Relaxed structures from a DFT study of an adlayer of MoCp on Si-terminated tetragonal MoSi2(112)

They can include metastable forms and reference structures, such as a clean host or a free molecule. Learned potentials proposed many of the starting structures, and made any amorphous part.

A slab (C15H15Mo35Si80), relaxed in rev-vdW-DF2 with the first 64 atoms held:
145
Lattice="12.8556 0 0 -0.0108 12.8556 0 0 0 27.5" pbc="T T F"
Si 0.033 0.033 6
Si 6.461 0.033 6
Si 3.244 3.247 6
Si 9.672 3.247 6
Si 0.028 6.461 6
Si 6.456 6.461 6
Si 3.239 9.675 6
Si 9.667 9.675 6
Si 4.03 0.817 6.673
Si 10.458 0.817 6.673
Si 0.814 4.031 6.673
Si 7.242 4.031 6.673
Si 4.025 7.245 6.673
Si 10.453 7.245 6.673
Si 0.808 10.459 6.673
Si 7.236 10.459 6.673
Mo 1.63 1.631 7.321
Mo 8.058 1.631 7.321
Mo 4.841 4.845 7.321
Mo 11.269 4.845 7.321
Mo 1.624 8.059 7.321
Mo 8.052 8.059 7.321
Mo 4.836 11.273 7.321
Mo 11.263 11.273 7.321
Si 5.657 2.445 7.968
Si 12.085 2.445 7.968
Si 2.44 5.659 7.968
Si 8.868 5.659 7.968
Si 5.652 8.873 7.968
Si 12.079 8.873 7.968
Si 2.435 12.087 7.968
Si 8.863 12.087 7.968
Si 0.015 0.015 8.641
Si 6.443 0.015 8.641
Si 3.226 3.229 8.641
Si 9.654 3.229 8.641
Si 0.01 6.443 8.641
Si 6.438 6.443 8.641
Si 3.221 9.657 8.641
Si 9.649 9.657 8.641
Mo 4.042 0.829 9.289
Mo 10.47 0.829 9.289
Mo 0.826 4.043 9.289
Mo 7.253 4.043 9.289
Mo 4.037 7.257 9.289
Mo 10.465 7.257 9.289
Mo 0.82 10.471 9.289
Mo 7.248 10.471 9.289
Si 1.642 1.643 9.937
Si 8.069 1.643 9.937
Si 4.853 4.857 9.937
Si 11.281 4.857 9.937
Si 1.636 8.071 9.937
Si 8.064 8.071 9.937
Si 4.847 11.285 9.937
Si 11.275 11.285 9.937
Si 5.639 2.427 10.609
Si 12.066 2.427 10.609
Si 2.422 5.641 10.609
Si 8.85 5.641 10.609
Si 5.633 8.855 10.609
Si 12.061 8.855 10.609
Si 2.417 12.069 10.609
Si 8.845 12.069 10.609
Mo 0.033 0.015 11.241
Mo 0.002 6.458 11.248
Mo 9.664 9.665 11.235
Mo 6.447 0.008 11.264
Mo 3.232 3.234 11.305
Mo 9.656 3.233 11.296
Mo 6.447 6.462 11.261
Mo 3.22 9.666 11.262
Si 4.053 0.799 11.842
Si 10.486 0.799 11.843
Si 0.811 4.047 11.841
Si 7.242 10.447 11.813
Si 7.258 4.059 11.865
Si 4.03 7.258 11.853
Si 10.453 7.262 11.912
Si 0.788 10.465 11.85
Si 4.855 4.86 12.603
Si 11.259 4.859 12.598
Si 8.068 8.06 12.614
Si 1.59 1.618 12.682
Si 8.036 1.64 12.706
Si 1.627 8.057 12.72
Si 4.831 11.273 12.763
Si 11.287 11.294 12.775
Mo 8.831 12.062 13.142
Mo 5.63 2.413 13.176
Mo 12.057 2.404 13.154
Mo 2.396 5.639 13.167
Mo 8.831 5.652 13.217
Mo 5.618 8.829 13.165
Mo 12.047 8.84 13.171
Mo 2.39 12.044 13.17
Si 9.699 9.695 13.836
Si 0.01 0.031 13.858
Si 6.436 0.047 13.865
Si 0.019 6.488 13.905
Si 3.249 9.64 13.862
Si 3.228 3.301 13.976
Si 9.679 3.298 13.986
Si 6.535 6.562 14.174
Si 7.213 10.419 14.232
Si 3.787 0.91 14.272
Si 10.242 0.883 14.292
Si 0.7 4.051 14.29
Si 7.097 4.078 14.326
Si 4.067 7.102 14.321
Si 0.843 10.283 14.331
Si 10.384 7.18 14.504
Mo 4.812 4.807 15.197
Mo 11.31 4.786 15.167
Mo 8.088 8.29 15.211
H 12.145 2.346 16.807
H 2.793 3.122 16.814
H 9.817 10.244 16.83
H 7.187 10.871 16.756
H 5.376 2.351 16.899
H 9.521 2.974 16.91
C 7.601 9.867 16.855
C 11.732 3.34 16.965
C 5.012 3.367 17.023
C 10.35 3.673 17.003
C 3.648 3.78 16.953
C 8.991 9.548 16.962
H 5.768 8.61 17.127
C 6.853 8.673 17.129
C 12.488 4.539 17.172
C 10.246 5.079 17.201
C 3.609 5.193 17.153
H 9.315 5.631 17.247
H 2.721 5.82 17.154
C 5.816 4.521 17.283
H 0.713 4.603 17.266
C 11.57 5.619 17.318
C 9.098 8.177 17.332
H 6.892 4.516 17.439
C 4.947 5.649 17.366
C 7.781 7.635 17.442
H 11.845 6.652 17.517
H 5.231 6.669 17.594
H 10.026 7.672 17.568
H 7.526 6.629 17.756

A slab (C15H15Mo35Si80), relaxed in rev-vdW-DF2 with the first 64 atoms held:
145
Lattice="12.8556 0 0 -0.0108 12.8556 0 0 0 27.5" pbc="T T F"
Si 0.033 0.033 6
Si 6.461 0.033 6
Si 3.244 3.247 6
Si 9.672 3.247 6
Si 0.028 6.461 6
Si 6.456 6.461 6
Si 3.239 9.675 6
Si 9.667 9.675 6
Si 4.03 0.817 6.673
Si 10.458 0.817 6.673
Si 0.814 4.031 6.673
Si 7.242 4.031 6.673
Si 4.025 7.245 6.673
Si 10.453 7.245 6.673
Si 0.808 10.459 6.673
Si 7.236 10.459 6.673
Mo 1.63 1.631 7.321
Mo 8.058 1.631 7.321
Mo 4.841 4.845 7.321
Mo 11.269 4.845 7.321
Mo 1.624 8.059 7.321
Mo 8.052 8.059 7.321
Mo 4.836 11.273 7.321
Mo 11.263 11.273 7.321
Si 5.657 2.445 7.968
Si 12.085 2.445 7.968
Si 2.44 5.659 7.968
Si 8.868 5.659 7.968
Si 5.652 8.873 7.968
Si 12.079 8.873 7.968
Si 2.435 12.087 7.968
Si 8.863 12.087 7.968
Si 0.015 0.015 8.641
Si 6.443 0.015 8.641
Si 3.226 3.229 8.641
Si 9.654 3.229 8.641
Si 0.01 6.443 8.641
Si 6.438 6.443 8.641
Si 3.221 9.657 8.641
Si 9.649 9.657 8.641
Mo 4.042 0.829 9.289
Mo 10.47 0.829 9.289
Mo 0.826 4.043 9.289
Mo 7.253 4.043 9.289
Mo 4.037 7.257 9.289
Mo 10.465 7.257 9.289
Mo 0.82 10.471 9.289
Mo 7.248 10.471 9.289
Si 1.642 1.643 9.937
Si 8.069 1.643 9.937
Si 4.853 4.857 9.937
Si 11.281 4.857 9.937
Si 1.636 8.071 9.937
Si 8.064 8.071 9.937
Si 4.847 11.285 9.937
Si 11.275 11.285 9.937
Si 5.639 2.427 10.609
Si 12.066 2.427 10.609
Si 2.422 5.641 10.609
Si 8.85 5.641 10.609
Si 5.633 8.855 10.609
Si 12.061 8.855 10.609
Si 2.417 12.069 10.609
Si 8.845 12.069 10.609
Mo 0.02 0.021 11.236
Mo 6.448 0.029 11.234
Mo 0.024 6.448 11.233
Mo 6.438 6.443 11.243
Mo 3.228 3.231 11.29
Mo 9.664 3.236 11.304
Mo 3.229 9.667 11.303
Mo 9.646 9.655 11.327
Si 4.035 0.818 11.845
Si 0.815 4.036 11.845
Si 7.219 4.063 11.85
Si 4.057 7.223 11.85
Si 10.473 0.828 11.856
Si 10.463 7.249 11.858
Si 0.819 10.474 11.855
Si 7.24 10.469 11.859
Si 8.065 1.611 12.65
Si 11.273 4.864 12.596
Si 1.604 8.067 12.65
Si 4.855 11.277 12.596
Si 11.274 11.284 12.605
Si 1.623 1.625 12.695
Si 8.03 8.037 12.708
Si 4.857 4.861 12.841
Mo 5.64 2.395 13.162
Mo 12.07 2.407 13.17
Mo 2.39 5.643 13.161
Mo 8.83 5.631 13.167
Mo 5.623 8.834 13.167
Mo 12.067 8.839 13.164
Mo 2.396 12.072 13.168
Mo 8.829 12.074 13.166
Si 0.069 0.069 13.906
Si 6.508 0.053 13.884
Si 3.228 3.231 13.873
Si 0.047 6.509 13.882
Si 6.454 6.459 13.871
Si 9.761 3.268 14.04
Si 9.69 9.698 14.032
Si 3.258 9.764 14.037
Si 4.043 0.722 14.311
Si 10.456 0.714 14.326
Si 7.375 3.752 14.283
Si 0.719 4.047 14.312
Si 10.416 7.166 14.317
Si 3.746 7.378 14.284
Si 7.156 10.422 14.319
Si 0.704 10.456 14.325
Mo 11.323 4.896 15.169
Mo 4.885 11.326 15.168
Mo 11.292 11.306 15.172
H 11.531 2.563 17.08
C 11.423 3.644 17.12
H 9.193 3.939 17.145
C 10.192 4.368 17.144
H 10.757 9.013 17.096
H 4.123 9.12 17.133
C 10.986 10.075 17.119
C 4.459 10.154 17.137
H 8.953 11.03 17.08
C 10.034 11.14 17.113
H 2.537 11.317 17.077
C 3.623 11.312 17.114
H 4.139 0.648 17.231
H 0.704 4.35 17.231
C 12.501 4.587 17.163
C 10.508 5.759 17.181
C 11.934 5.895 17.187
H 9.784 6.568 17.243
H 12.489 6.83 17.227
C 5.816 10.597 17.182
C 12.292 10.653 17.182
C 5.819 12.029 17.189
C 12.147 12.075 17.209
C 10.751 12.376 17.177
C 4.463 12.472 17.16
H 6.698 12.669 17.232
H 10.314 0.508 17.259
H 6.687 9.951 17.259
H 0.37 10.101 17.26
H 0.102 12.8 17.264

A slab (C15H15Mo35Si80), relaxed in rev-vdW-DF2 with the first 64 atoms held:
145
Lattice="12.8556 0 0 -0.0108 12.8556 0 0 0 27.5" pbc="T T F"
Si 0.033 0.033 6
Si 6.461 0.033 6
Si 3.244 3.247 6
Si 9.672 3.247 6
Si 0.028 6.461 6
Si 6.456 6.461 6
Si 3.239 9.675 6
Si 9.667 9.675 6
Si 4.03 0.817 6.673
Si 10.458 0.817 6.673
Si 0.814 4.031 6.673
Si 7.242 4.031 6.673
Si 4.025 7.245 6.673
Si 10.453 7.245 6.673
Si 0.808 10.459 6.673
Si 7.236 10.459 6.673
Mo 1.63 1.631 7.321
Mo 8.058 1.631 7.321
Mo 4.841 4.845 7.321
Mo 11.269 4.845 7.321
Mo 1.624 8.059 7.321
Mo 8.052 8.059 7.321
Mo 4.836 11.273 7.321
Mo 11.263 11.273 7.321
Si 5.657 2.445 7.968
Si 12.085 2.445 7.968
Si 2.44 5.659 7.968
Si 8.868 5.659 7.968
Si 5.652 8.873 7.968
Si 12.079 8.873 7.968
Si 2.435 12.087 7.968
Si 8.863 12.087 7.968
Si 0.015 0.015 8.641
Si 6.443 0.015 8.641
Si 3.226 3.229 8.641
Si 9.654 3.229 8.641
Si 0.01 6.443 8.641
Si 6.438 6.443 8.641
Si 3.221 9.657 8.641
Si 9.649 9.657 8.641
Mo 4.042 0.829 9.289
Mo 10.47 0.829 9.289
Mo 0.826 4.043 9.289
Mo 7.253 4.043 9.289
Mo 4.037 7.257 9.289
Mo 10.465 7.257 9.289
Mo 0.82 10.471 9.289
Mo 7.248 10.471 9.289
Si 1.642 1.643 9.937
Si 8.069 1.643 9.937
Si 4.853 4.857 9.937
Si 11.281 4.857 9.937
Si 1.636 8.071 9.937
Si 8.064 8.071 9.937
Si 4.847 11.285 9.937
Si 11.275 11.285 9.937
Si 5.639 2.427 10.609
Si 12.066 2.427 10.609
Si 2.422 5.641 10.609
Si 8.85 5.641 10.609
Si 5.633 8.855 10.609
Si 12.061 8.855 10.609
Si 2.417 12.069 10.609
Si 8.845 12.069 10.609
Mo 0.02 0.02 11.236
Mo 6.448 0.029 11.233
Mo 0.024 6.447 11.234
Mo 6.438 6.444 11.243
Mo 3.228 3.231 11.29
Mo 9.664 3.237 11.303
Mo 3.229 9.667 11.304
Mo 9.647 9.654 11.327
Si 4.035 0.818 11.844
Si 0.815 4.036 11.845
Si 7.219 4.063 11.85
Si 4.057 7.222 11.85
Si 10.474 0.827 11.856
Si 10.463 7.249 11.859
Si 0.819 10.474 11.856
Si 7.24 10.469 11.858
Si 8.066 1.611 12.65
Si 11.273 4.865 12.596
Si 1.604 8.066 12.65
Si 4.855 11.277 12.596
Si 11.275 11.283 12.605
Si 1.623 1.625 12.695
Si 8.03 8.037 12.708
Si 4.858 4.861 12.84
Mo 5.641 2.395 13.161
Mo 12.069 2.406 13.168
Mo 2.39 5.642 13.163
Mo 8.83 5.63 13.167
Mo 5.624 8.835 13.167
Mo 12.067 8.839 13.166
Mo 2.397 12.072 13.169
Mo 8.829 12.074 13.165
Si 0.069 0.069 13.905
Si 6.508 0.053 13.882
Si 3.228 3.23 13.873
Si 0.048 6.508 13.884
Si 6.454 6.459 13.871
Si 9.761 3.266 14.037
Si 9.69 9.698 14.032
Si 3.259 9.764 14.04
Si 4.046 0.723 14.311
Si 10.456 0.711 14.326
Si 7.375 3.751 14.284
Si 0.717 4.043 14.311
Si 10.415 7.166 14.319
Si 3.747 7.377 14.283
Si 7.156 10.424 14.318
Si 0.707 10.456 14.325
Mo 11.321 4.897 15.168
Mo 4.884 11.328 15.169
Mo 11.299 11.299 15.172
H 11.247 2.552 17.082
C 11.273 3.638 17.116
H 9.096 4.197 17.131
C 10.139 4.506 17.136
H 11.081 8.95 17.074
H 3.877 9.22 17.146
C 11.165 10.033 17.11
C 4.327 10.21 17.146
H 9.021 10.706 17.1
C 10.078 10.96 17.121
C 3.63 11.456 17.119
H 2.552 11.587 17.076
H 4.393 0.722 17.228
H 0.621 4.082 17.233
C 12.454 4.446 17.161
C 12.05 5.814 17.188
C 10.618 5.851 17.181
H 12.714 6.674 17.229
H 6.518 9.755 17.244
C 5.725 10.495 17.183
C 12.384 10.778 17.175
C 5.892 11.918 17.189
C 12.051 12.167 17.21
C 10.626 12.279 17.186
C 4.596 12.513 17.162
H 6.839 12.453 17.231
H 12.768 0.138 17.266
H 10.063 0.344 17.263
H 9.996 6.739 17.259
H 0.526 10.353 17.256

A slab (C20H20Mo36Si80), relaxed in rev-vdW-DF2 with the first 64 atoms held:
156
Lattice="12.8556 0 0 -0.0108 12.8556 0 0 0 27.5" pbc="T T F"
Si 0.033 0.033 6
Si 6.461 0.033 6
Si 3.244 3.247 6
Si 9.672 3.247 6
Si 0.028 6.461 6
Si 6.456 6.461 6
Si 3.239 9.675 6
Si 9.667 9.675 6
Si 4.03 0.817 6.673
Si 10.458 0.817 6.673
Si 0.814 4.031 6.673
Si 7.242 4.031 6.673
Si 4.025 7.245 6.673
Si 10.453 7.245 6.673
Si 0.808 10.459 6.673
Si 7.236 10.459 6.673
Mo 1.63 1.631 7.321
Mo 8.058 1.631 7.321
Mo 4.841 4.845 7.321
Mo 11.269 4.845 7.321
Mo 1.624 8.059 7.321
Mo 8.052 8.059 7.321
Mo 4.836 11.273 7.321
Mo 11.263 11.273 7.321
Si 5.657 2.445 7.968
Si 12.085 2.445 7.968
Si 2.44 5.659 7.968
Si 8.868 5.659 7.968
Si 5.652 8.873 7.968
Si 12.079 8.873 7.968
Si 2.435 12.087 7.968
Si 8.863 12.087 7.968
Si 0.015 0.015 8.641
Si 6.443 0.015 8.641
Si 3.226 3.229 8.641
Si 9.654 3.229 8.641
Si 0.01 6.443 8.641
Si 6.438 6.443 8.641
Si 3.221 9.657 8.641
Si 9.649 9.657 8.641
Mo 4.042 0.829 9.289
Mo 10.47 0.829 9.289
Mo 0.826 4.043 9.289
Mo 7.253 4.043 9.289
Mo 4.037 7.257 9.289
Mo 10.465 7.257 9.289
Mo 0.82 10.471 9.289
Mo 7.248 10.471 9.289
Si 1.642 1.643 9.937
Si 8.069 1.643 9.937
Si 4.853 4.857 9.937
Si 11.281 4.857 9.937
Si 1.636 8.071 9.937
Si 8.064 8.071 9.937
Si 4.847 11.285 9.937
Si 11.275 11.285 9.937
Si 5.639 2.427 10.609
Si 12.066 2.427 10.609
Si 2.422 5.641 10.609
Si 8.85 5.641 10.609
Si 5.633 8.855 10.609
Si 12.061 8.855 10.609
Si 2.417 12.069 10.609
Si 8.845 12.069 10.609
Mo 0.018 0.018 11.228
Mo 6.446 0.018 11.228
Mo 0.013 6.446 11.228
Mo 6.44 6.446 11.227
Mo 3.228 3.232 11.318
Mo 9.656 3.231 11.317
Mo 3.223 9.66 11.318
Mo 9.652 9.659 11.318
Si 4.043 0.826 11.861
Si 10.471 0.825 11.861
Si 0.822 4.044 11.861
Si 7.25 4.044 11.862
Si 4.038 7.253 11.859
Si 10.465 7.253 11.863
Si 0.817 10.472 11.861
Si 7.245 10.471 11.862
Si 4.85 4.855 12.599
Si 11.279 4.855 12.6
Si 4.844 11.282 12.599
Si 11.274 11.283 12.599
Si 1.619 1.623 12.69
Si 8.05 1.623 12.694
Si 1.614 8.049 12.686
Si 8.043 8.05 12.69
Mo 5.646 2.41 13.162
Mo 12.07 2.409 13.163
Mo 2.404 5.647 13.163
Mo 8.832 5.646 13.163
Mo 5.641 8.838 13.163
Mo 12.067 8.836 13.164
Mo 2.399 12.077 13.164
Mo 8.826 12.074 13.163
Si 0.062 0.064 13.887
Si 6.488 0.061 13.884
Si 0.059 6.491 13.889
Si 6.484 6.489 13.884
Si 3.274 3.275 14.029
Si 9.7 3.279 14.026
Si 3.264 9.7 14.026
Si 9.695 9.704 14.027
Si 4.003 0.747 14.324
Si 10.422 0.741 14.326
Si 0.743 3.993 14.325
Si 7.165 3.999 14.329
Si 3.991 7.178 14.321
Si 10.416 7.17 14.328
Si 0.74 10.422 14.324
Si 7.158 10.432 14.326
Mo 4.859 4.895 15.16
Mo 11.314 4.877 15.161
Mo 4.854 11.307 15.161
Mo 11.313 11.3 15.16
H 11.058 2.513 17.038
H 2.505 5.315 17.012
H 11.314 8.919 17.029
H 3.627 2.854 17.085
C 11.157 3.595 17.088
C 4.162 3.8 17.11
H 9.022 4.293 17.073
C 10.081 4.535 17.103
C 3.567 5.097 17.083
H 3.307 9.443 17.056
C 11.295 10.004 17.085
C 3.991 10.288 17.096
H 9.099 10.471 17.086
C 10.127 10.826 17.11
C 3.62 11.666 17.107
H 2.607 12.057 17.054
H 6.311 3.17 17.235
H 0.522 3.888 17.245
C 5.576 3.97 17.183
C 12.385 4.324 17.165
C 5.858 5.374 17.215
C 12.069 5.717 17.211
C 10.645 5.846 17.183
C 4.616 6.072 17.163
H 4.485 7.149 17.236
H 6.01 9.311 17.153
C 5.414 10.22 17.151
H 0.62 10.531 17.238
C 12.442 10.859 17.159
C 5.925 11.558 17.221
C 10.55 12.188 17.184
C 11.981 12.21 17.207
C 4.816 12.451 17.198
H 9.905 0.196 17.259
H 12.618 0.242 17.271
H 4.88 0.679 17.28
H 6.844 5.828 17.29
H 12.783 6.535 17.279
H 10.083 6.773 17.267
H 6.971 11.843 17.307

A slab (C20H20Mo36Si80), relaxed in rev-vdW-DF2 with the first 64 atoms held:
156
Lattice="12.8556 0 0 -0.0108 12.8556 0 0 0 27.5" pbc="T T F"
Si 0.033 0.033 6
Si 6.461 0.033 6
Si 3.244 3.247 6
Si 9.672 3.247 6
Si 0.028 6.461 6
Si 6.456 6.461 6
Si 3.239 9.675 6
Si 9.667 9.675 6
Si 4.03 0.817 6.673
Si 10.458 0.817 6.673
Si 0.814 4.031 6.673
Si 7.242 4.031 6.673
Si 4.025 7.245 6.673
Si 10.453 7.245 6.673
Si 0.808 10.459 6.673
Si 7.236 10.459 6.673
Mo 1.63 1.631 7.321
Mo 8.058 1.631 7.321
Mo 4.841 4.845 7.321
Mo 11.269 4.845 7.321
Mo 1.624 8.059 7.321
Mo 8.052 8.059 7.321
Mo 4.836 11.273 7.321
Mo 11.263 11.273 7.321
Si 5.657 2.445 7.968
Si 12.085 2.445 7.968
Si 2.44 5.659 7.968
Si 8.868 5.659 7.968
Si 5.652 8.873 7.968
Si 12.079 8.873 7.968
Si 2.435 12.087 7.968
Si 8.863 12.087 7.968
Si 0.015 0.015 8.641
Si 6.443 0.015 8.641
Si 3.226 3.229 8.641
Si 9.654 3.229 8.641
Si 0.01 6.443 8.641
Si 6.438 6.443 8.641
Si 3.221 9.657 8.641
Si 9.649 9.657 8.641
Mo 4.042 0.829 9.289
Mo 10.47 0.829 9.289
Mo 0.826 4.043 9.289
Mo 7.253 4.043 9.289
Mo 4.037 7.257 9.289
Mo 10.465 7.257 9.289
Mo 0.82 10.471 9.289
Mo 7.248 10.471 9.289
Si 1.642 1.643 9.937
Si 8.069 1.643 9.937
Si 4.853 4.857 9.937
Si 11.281 4.857 9.937
Si 1.636 8.071 9.937
Si 8.064 8.071 9.937
Si 4.847 11.285 9.937
Si 11.275 11.285 9.937
Si 5.639 2.427 10.609
Si 12.066 2.427 10.609
Si 2.422 5.641 10.609
Si 8.85 5.641 10.609
Si 5.633 8.855 10.609
Si 12.061 8.855 10.609
Si 2.417 12.069 10.609
Si 8.845 12.069 10.609
Mo 0.018 0.018 11.227
Mo 6.446 0.018 11.227
Mo 0.013 6.447 11.227
Mo 6.441 6.446 11.228
Mo 3.229 3.231 11.318
Mo 9.656 3.232 11.318
Mo 3.224 9.659 11.318
Mo 9.651 9.659 11.318
Si 4.043 0.826 11.862
Si 10.47 0.826 11.861
Si 0.822 4.044 11.862
Si 7.25 4.043 11.862
Si 4.038 7.253 11.862
Si 10.466 7.254 11.86
Si 0.817 10.471 11.861
Si 7.245 10.472 11.86
Si 4.851 4.855 12.6
Si 11.278 4.855 12.6
Si 4.846 11.282 12.6
Si 11.272 11.282 12.599
Si 1.622 1.623 12.694
Si 8.048 1.623 12.691
Si 1.615 8.05 12.691
Si 8.042 8.048 12.687
Mo 5.643 2.409 13.164
Mo 12.073 2.409 13.162
Mo 2.404 5.646 13.163
Mo 8.831 5.646 13.164
Mo 5.64 8.836 13.164
Mo 12.068 8.838 13.164
Mo 2.4 12.074 13.162
Mo 8.827 12.076 13.163
Si 0.061 0.061 13.883
Si 6.49 0.062 13.885
Si 0.057 6.49 13.885
Si 6.486 6.492 13.889
Si 3.273 3.277 14.026
Si 9.702 3.275 14.029
Si 3.267 9.704 14.029
Si 9.692 9.702 14.028
Si 3.998 0.738 14.328
Si 10.432 0.743 14.325
Si 0.736 3.998 14.328
Si 7.167 3.995 14.327
Si 3.987 7.173 14.326
Si 10.418 7.178 14.323
Si 0.735 10.433 14.325
Si 7.17 10.424 14.323
Mo 4.878 4.886 15.161
Mo 11.29 4.897 15.16
Mo 4.887 11.292 15.16
Mo 11.292 11.3 15.161
H 8.914 5.112 17.018
H 5.161 8.92 17.015
H 4.441 2.56 17.064
H 10.253 2.762 17.091
C 4.62 3.632 17.1
C 10.701 3.754 17.112
H 2.542 4.485 17.057
C 3.616 4.649 17.096
C 9.992 4.992 17.084
H 12.188 9.135 17.093
H 9.527 9.642 17.058
C 5.014 9.995 17.083
C 11.722 10.117 17.125
H 2.778 10.198 17.09
C 10.322 10.385 17.098
C 3.757 10.672 17.112
C 10.148 11.8 17.135
H 9.198 12.328 17.115
H 3.277 0.001 17.247
C 12.095 4.05 17.186
C 5.896 4.271 17.176
C 12.249 5.473 17.212
C 5.682 5.684 17.209
C 4.272 5.917 17.171
C 10.948 6.056 17.16
H 10.718 7.116 17.237
H 7.119 10.776 17.237
C 6.053 10.978 17.16
C 12.417 11.369 17.207
C 4.018 12.073 17.186
C 5.437 12.263 17.213
C 11.444 12.409 17.211
H 5.964 0.363 17.285
H 11.66 0.619 17.292
H 0.042 3.319 17.251
H 6.855 3.766 17.26
H 0.335 6.014 17.282
H 6.455 6.447 17.275
H 3.778 6.883 17.253
H 0.638 11.503 17.289

A slab (C20H20Mo36Si80), relaxed in rev-vdW-DF2 with the first 64 atoms held:
156
Lattice="12.8556 0 0 -0.0108 12.8556 0 0 0 27.5" pbc="T T F"
Si 0.033 0.033 6
Si 6.461 0.033 6
Si 3.244 3.247 6
Si 9.672 3.247 6
Si 0.028 6.461 6
Si 6.456 6.461 6
Si 3.239 9.675 6
Si 9.667 9.675 6
Si 4.03 0.817 6.673
Si 10.458 0.817 6.673
Si 0.814 4.031 6.673
Si 7.242 4.031 6.673
Si 4.025 7.245 6.673
Si 10.453 7.245 6.673
Si 0.808 10.459 6.673
Si 7.236 10.459 6.673
Mo 1.63 1.631 7.321
Mo 8.058 1.631 7.321
Mo 4.841 4.845 7.321
Mo 11.269 4.845 7.321
Mo 1.624 8.059 7.321
Mo 8.052 8.059 7.321
Mo 4.836 11.273 7.321
Mo 11.263 11.273 7.321
Si 5.657 2.445 7.968
Si 12.085 2.445 7.968
Si 2.44 5.659 7.968
Si 8.868 5.659 7.968
Si 5.652 8.873 7.968
Si 12.079 8.873 7.968
Si 2.435 12.087 7.968
Si 8.863 12.087 7.968
Si 0.015 0.015 8.641
Si 6.443 0.015 8.641
Si 3.226 3.229 8.641
Si 9.654 3.229 8.641
Si 0.01 6.443 8.641
Si 6.438 6.443 8.641
Si 3.221 9.657 8.641
Si 9.649 9.657 8.641
Mo 4.042 0.829 9.289
Mo 10.47 0.829 9.289
Mo 0.826 4.043 9.289
Mo 7.253 4.043 9.289
Mo 4.037 7.257 9.289
Mo 10.465 7.257 9.289
Mo 0.82 10.471 9.289
Mo 7.248 10.471 9.289
Si 1.642 1.643 9.937
Si 8.069 1.643 9.937
Si 4.853 4.857 9.937
Si 11.281 4.857 9.937
Si 1.636 8.071 9.937
Si 8.064 8.071 9.937
Si 4.847 11.285 9.937
Si 11.275 11.285 9.937
Si 5.639 2.427 10.609
Si 12.066 2.427 10.609
Si 2.422 5.641 10.609
Si 8.85 5.641 10.609
Si 5.633 8.855 10.609
Si 12.061 8.855 10.609
Si 2.417 12.069 10.609
Si 8.845 12.069 10.609
Mo 3.23 3.232 11.227
Mo 9.657 3.232 11.227
Mo 3.224 9.66 11.228
Mo 9.652 9.66 11.227
Mo 0.018 0.017 11.318
Mo 6.446 0.018 11.318
Mo 0.012 6.445 11.317
Mo 6.44 6.446 11.319
Si 4.039 0.83 11.86
Si 10.467 0.829 11.86
Si 0.827 4.039 11.862
Si 7.254 4.04 11.861
Si 4.034 7.257 11.862
Si 10.461 7.257 11.861
Si 0.821 10.467 11.862
Si 7.249 10.467 11.86
Si 1.641 1.64 12.6
Si 8.067 1.64 12.6
Si 1.635 8.068 12.6
Si 8.062 8.069 12.6
Si 4.832 4.836 12.691
Si 11.261 4.836 12.692
Si 4.825 11.262 12.687
Si 11.255 11.263 12.69
Mo 5.622 2.434 13.164
Mo 12.05 2.432 13.162
Mo 2.427 5.622 13.163
Mo 8.857 5.623 13.162
Mo 5.616 8.861 13.164
Mo 12.044 8.859 13.163
Mo 2.423 12.05 13.164
Mo 8.852 12.051 13.163
Si 3.274 3.277 13.886
Si 9.7 3.273 13.883
Si 3.27 9.705 13.889
Si 9.698 9.704 13.884
Si 0.063 0.062 14.029
Si 6.488 0.058 14.027
Si 0.057 6.49 14.026
Si 6.487 6.489 14.031
Si 3.964 0.781 14.322
Si 10.385 0.789 14.324
Si 0.781 3.952 14.329
Si 7.216 3.956 14.326
Si 3.954 7.207 14.326
Si 10.377 7.212 14.326
Si 0.772 10.384 14.327
Si 7.204 10.391 14.322
Mo 1.684 1.653 15.161
Mo 8.087 1.657 15.161
Mo 1.667 8.092 15.162
Mo 8.079 8.111 15.16
H 1.373 5.733 17.043
H 5.713 8.343 17.029
H 1.77 12.122 17.018
C 1.721 0.35 17.082
C 8.569 0.498 17.129
C 7.158 0.698 17.098
H 12.365 0.727 17.095
C 0.521 1.124 17.114
C 6.917 2.103 17.131
H 5.943 2.586 17.105
H 7.043 5.987 17.101
C 1.487 6.813 17.09
C 7.495 6.976 17.118
H 12.217 7.541 17.066
C 0.424 7.769 17.1
C 6.791 8.218 17.09
H 9.069 12.394 17.103
H 6.39 12.774 17.058
H 3.88 0.962 17.231
C 2.834 1.248 17.155
C 9.203 1.781 17.209
C 0.891 2.501 17.192
C 2.32 2.579 17.211
C 8.182 2.774 17.21
H 9.69 6.533 17.248
C 8.891 7.267 17.185
C 2.724 7.526 17.17
C 9.051 8.69 17.205
C 2.427 8.923 17.213
C 1.005 9.072 17.181
C 7.752 9.278 17.159
H 7.526 10.339 17.234
H 10.271 1.966 17.29
H 0.203 3.34 17.267
H 2.911 3.49 17.279
H 8.339 3.846 17.294
H 3.71 7.076 17.253
H 9.995 9.227 17.269
H 3.154 9.731 17.282
H 0.455 10.007 17.265
